Relaxed surfaces of Ta5Ge3 (I4/mcm)

Miller indices refer to the conventional cell with roughly a = 6.6 Å, c = 12.0 Å. A slab's termination, or an adsorbate's site, needn't be the most stable one. Unless it was free, the lattice is the bulk crystal's, which may come from another functional.

A (213) slab (30 Ge and 50 Ta atoms), relaxed in r2SCAN with the first 26 atoms held:
80
Lattice="7.6224 0 0 2.8811 14.5364 0 0 0 26.2192" pbc="T T F"
Ge 7.112 12.187 11.024
Ta 1.86 7.185 11.62
Ge 4.231 2.183 12.216
Ta 4.76 12.706 12.337
Ge 8.042 3.216 12.488
Ta 6.583 7.813 12.52
Ge 10.139 14.198 12.593
Ta 3.834 9.33 12.679
Ta 2.806 4.462 12.763
Ta 9.483 11.717 12.812
Ta 5.656 4.436 12.861
Ta 7.509 14.105 12.945
Ge 8.826 9.237 13.031
Ta 1.879 1.085 13.104
Ge 8.042 5.682 13.136
Ta 6.583 10.728 13.286
Ge 4.231 6.715 13.407
Ta 6.602 1.713 14.003
Ge 4.231 11.247 14.599
Ta 1.879 7.234 14.72
Ta 3.702 2.341 14.903
Ge 8.042 12.28 14.871
Ge 7.258 8.726 14.976
Ta 0.953 3.858 15.062
Ta 2.806 13.526 15.146
Ta 6.602 6.245 15.195
Ge 5.41 10.611 7.523
Ge 6.164 14.176 7.524
Ge 10.021 13.124 7.552
Ge 4.067 5.616 7.856
Ta 7.624 9.185 7.865
Ge 3.305 2.131 7.974
Ta 1.672 4.199 8.025
Ta 6.762 5.851 8.091
Ta 4.905 8.099 8.115
Ta 2.642 10.54 8.237
Ta 5.647 0.728 8.328
Ta 0.917 0.806 8.289
Ge 7.004 3.065 8.438
Ta 7.573 12.057 8.38
Ta 1.794 7.104 8.672
Ta 4.694 12.656 9.113
Ta 4.733 3.557 9.815
Ge 7.125 7.662 9.946
Ge 3.334 8.691 10.066
Ge 2.608 5.131 10.213
Ta 9.418 13.276 10.201
Ta 3.769 0.279 10.258
Ta 5.68 9.966 10.287
Ta 1.86 2.642 10.367
Ta 8.546 9.917 10.491
Ta 7.505 5.005 10.552
Ge 1.204 0.13 10.693
Ta 4.776 6.542 10.652
Ge 3.325 11.16 10.74
Ta 6.571 1.671 10.906
Ta 5.677 13.464 15.343
Ge 5.849 3.752 15.416
Ta 4.689 8.614 15.374
Ta 9.55 10.147 15.428
Ge 5.139 0.21 15.551
Ge 1.376 1.239 15.715
Ta 3.717 5.283 15.83
Ta 6.659 10.779 16.495
Ta 6.676 1.787 16.963
Ge 1.325 5.852 17.048
Ta 3.771 11.379 17.232
Ta 2.802 8.109 17.353
Ta 7.543 8.156 17.368
Ta 8.699 12.898 17.385
Ta 3.57 0.739 17.49
Ta 1.808 3.146 17.545
Ta 6.688 4.653 17.644
Ge 5.23 6.85 17.639
Ta 3.724 14.238 17.768
Ge 4.527 3.095 18.055
Ge 8.965 10.318 18.088
Ge 5.933 12.797 18.11
Ge 5.187 9.318 18.154
Ta 3.416 5.338 18.551

A (101) slab (24 Ge and 40 Ta atoms), relaxed in r2SCAN:
64
Lattice="6.6273 0 0 0 13.7289 0 0 0 26.5879" pbc="T T F"
Ta 3.495 7.299 7.695
Ta 2.427 2.26 8.023
Ge 5.891 6.456 8.027
Ta 5.741 9.138 7.993
Ge 2.427 13.372 8.013
Ta 4.562 4.161 8.705
Ta 1.233 10.99 8.712
Ge 6.617 2.617 8.987
Ge 2.316 5.447 9.018
Ge 3.364 9.59 9.02
Ge 5.737 12.487 9.143
Ta 1.16 7.846 9.391
Ta 4.339 1.009 9.456
Ta 1.115 0.52 10.294
Ta 0.023 5.24 10.32
Ta 4.383 7.375 10.265
Ta 3.336 12.136 10.318
Ta 2.317 3.126 10.547
Ta 5.635 10.017 10.541
Ge 4.174 4.897 11.152
Ge 0.894 11.758 11.165
Ta 5.535 2.571 11.512
Ta 2.238 9.415 11.525
Ge 3.312 0.996 11.908
Ge 6.62 7.857 11.851
Ta 2.258 6.381 12.197
Ta 5.562 13.227 12.154
Ge 0.881 4.135 12.49
Ge 4.195 10.993 12.491
Ta 5.546 5.775 13.231
Ta 1.07 1.55 13.319
Ta 3.311 3.675 13.295
Ta 0.002 10.519 13.293
Ta 2.243 12.645 13.269
Ta 4.395 8.42 13.357
Ge 5.746 3.202 14.097
Ge 2.432 10.06 14.098
Ta 4.379 0.968 14.434
Ta 1.055 7.814 14.391
Ge 3.321 6.338 14.737
Ge 0.002 13.199 14.68
Ta 1.076 4.78 15.062
Ta 4.406 11.624 15.076
Ge 2.42 2.437 15.423
Ge 5.767 9.298 15.436
Ta 4.306 4.178 16.047
Ta 0.997 11.068 16.041
Ta 6.605 2.059 16.27
Ta 5.558 6.82 16.323
Ta 3.291 8.955 16.268
Ta 2.198 13.675 16.294
Ta 5.602 13.185 17.132
Ta 2.154 6.349 17.197
Ge 4.204 1.708 17.445
Ge 6.577 4.605 17.568
Ge 0.997 8.748 17.57
Ge 3.324 11.578 17.601
Ta 2.081 3.205 17.876
Ta 5.379 10.033 17.883
Ge 0.887 0.823 18.575
Ta 4.2 5.057 18.595
Ge 4.05 7.739 18.561
Ta 0.886 11.935 18.565
Ta 6.446 6.896 18.893

A (310) slab (30 Ge and 50 Ta atoms), relaxed in r2SCAN:
80
Lattice="12.0233 0 0 -6.0117 10.4787 0 0 0 24.2383" pbc="T T F"
Ge 6.012 4.731 6.643
Ge 0 2.082 7.24
Ge 0 5.851 7.581
Ge 6.012 0.631 7.68
Ta 4.505 2.915 7.855
Ta 7.518 2.915 7.855
Ta 3.894 5.803 7.871
Ta 8.129 5.803 7.871
Ge -3.112 8.431 7.895
Ge 3.112 8.431 7.895
Ta 6.012 8.382 7.949
Ta 0 8.453 7.97
Ta 1.669 0.358 8.38
Ta 10.354 0.358 8.38
Ta -1.77 3.803 8.376
Ta 1.77 3.803 8.376
Ge 6.012 6.236 9.425
Ta -1.803 10.101 9.622
Ta 1.803 10.101 9.622
Ta -1.825 6.599 9.662
Ta 1.825 6.599 9.662
Ta 0 2.083 10.014
Ge 3.034 2.072 9.992
Ta 6.012 2.135 9.996
Ge 8.99 2.072 9.992
Ge 6.012 9.921 10.016
Ge 0 4.717 10.059
Ta 4.162 4.575 10.338
Ta 7.862 4.575 10.338
Ta -4.21 8.031 10.413
Ta 4.21 8.031 10.413
Ge 0 8.311 10.492
Ge 6.012 0.11 11.614
Ta 1.852 0.293 11.749
Ta 10.171 0.293 11.749
Ta -1.816 3.797 11.81
Ta 1.816 3.797 11.81
Ge 6.012 3.724 11.988
Ge -2.974 6.287 12.119
Ta 0 6.287 12.119
Ge 2.974 6.287 12.119
Ta 6.012 6.287 12.119
Ge 6.012 8.851 12.25
Ta -1.816 8.777 12.429
Ta 1.816 8.777 12.429
Ta 4.16 1.803 12.489
Ta 7.864 1.803 12.489
Ge 0 1.985 12.624
Ge 0 4.263 13.746
Ta 4.21 4.544 13.826
Ta 7.814 4.544 13.826
Ta -4.162 8 13.9
Ta 4.162 8 13.9
Ge 2.978 0.024 14.246
Ta 6.012 0.012 14.225
Ge 9.045 0.024 14.246
Ge 6.012 2.654 14.222
Ge 0 7.858 14.179
Ta 6.012 10.439 14.242
Ta 1.803 2.473 14.616
Ta 10.22 2.473 14.616
Ta -1.825 5.975 14.577
Ta 1.825 5.975 14.577
Ge 6.012 6.338 14.814
Ta 4.343 1.738 15.859
Ta 7.681 1.738 15.859
Ta -1.77 8.772 15.862
Ta 1.77 8.772 15.862
Ta 0 4.121 16.269
Ge 3.112 4.143 16.343
Ge 8.912 4.143 16.343
Ta 6.012 4.193 16.289
Ta 3.894 6.771 16.367
Ta 8.129 6.771 16.367
Ta -4.505 9.66 16.383
Ta 4.505 9.66 16.383
Ge 0 1.465 16.558
Ge 0 6.723 16.657
Ge 6.012 0.014 16.998
Ge 6.012 7.843 17.595

A (114) slab (30 Ge and 50 Ta atoms), relaxed in r2SCAN with the first 28 atoms held:
80
Lattice="9.3724 0 0 4.6862 11.1348 0 0 0 27.0209" pbc="T T F"
Ta 7.029 1.703 11.663
Ge 5.754 9.162 11.822
Ge 8.304 9.162 11.822
Ta 2.343 5.487 11.981
Ge 11.716 8.089 12.51
Ta 2.343 0.295 12.566
Ta 5.522 4.219 12.794
Ta 8.536 4.219 12.794
Ge 4.686 1.623 13.087
Ge 9.372 1.623 13.087
Ta 4.686 7.19 13.087
Ta 9.372 7.19 13.087
Ta 10.209 10.162 13.379
Ta 13.223 10.162 13.379
Ta 2.343 2.95 13.608
Ge 7.029 6.291 13.664
Ta 7.029 8.893 14.193
Ge 3.618 5.218 14.352
Ge 10.441 5.218 14.352
Ta 7.029 1.543 14.511
Ge 7.029 4.145 15.04
Ta 11.716 7.486 15.096
Ta 0.836 0.274 15.324
Ta 3.85 0.274 15.324
Ta 4.686 3.246 15.617
Ta 9.372 3.246 15.617
Ge 4.686 8.813 15.617
Ge 9.372 8.813 15.617
Ge 7.029 5.063 7.251
Ge 2.343 3.008 7.865
Ge 4.639 9.394 7.901
Ge 9.42 9.394 7.901
Ta 0.882 0.727 8.034
Ta 3.804 0.727 8.034
Ta 11.716 7.921 7.954
Ta 4.71 4.104 8.165
Ta 9.349 4.104 8.165
Ta 5.523 6.855 8.469
Ta 8.535 6.855 8.469
Ta 11.716 10.62 8.72
Ge 5.808 1.949 9.047
Ge 8.25 1.949 9.047
Ta 2.343 5.447 9.154
Ta 7.029 9.349 9.313
Ta 7.029 4.219 9.943
Ge 2.343 0.964 10.075
Ta 3.844 8.112 10.291
Ta 10.215 8.112 10.291
Ta 4.698 0.009 10.565
Ta 9.361 0.009 10.565
Ge 4.678 5.53 10.59
Ge 9.381 5.53 10.59
Ta 3.886 2.954 10.774
Ta 10.173 2.954 10.774
Ta 7.029 6.883 11.064
Ge 11.716 10.247 11.204
Ta 5.51 6.248 15.87
Ta 8.549 6.248 15.87
Ge 2.343 2.247 16.188
Ta 11.716 10.103 16.207
Ta 2.343 4.932 16.712
Ge 5.725 1.236 16.865
Ge 8.334 1.236 16.865
Ta 7.029 8.912 17.028
Ta 7.029 3.478 17.555
Ta 3.914 7.486 17.831
Ta 10.145 7.486 17.831
Ta 4.62 10.357 18.136
Ta 9.439 10.357 18.136
Ge 2.343 0.241 18.248
Ge 4.788 4.914 18.199
Ge 9.271 4.914 18.199
Ta 3.874 2.461 18.305
Ta 10.184 2.461 18.305
Ta 7.029 6.431 18.33
Ta 7.029 0.812 19.026
Ge 11.716 9.31 18.988
Ta 2.343 4.631 19.304
Ge 5.774 8.469 19.526
Ge 8.285 8.469 19.526
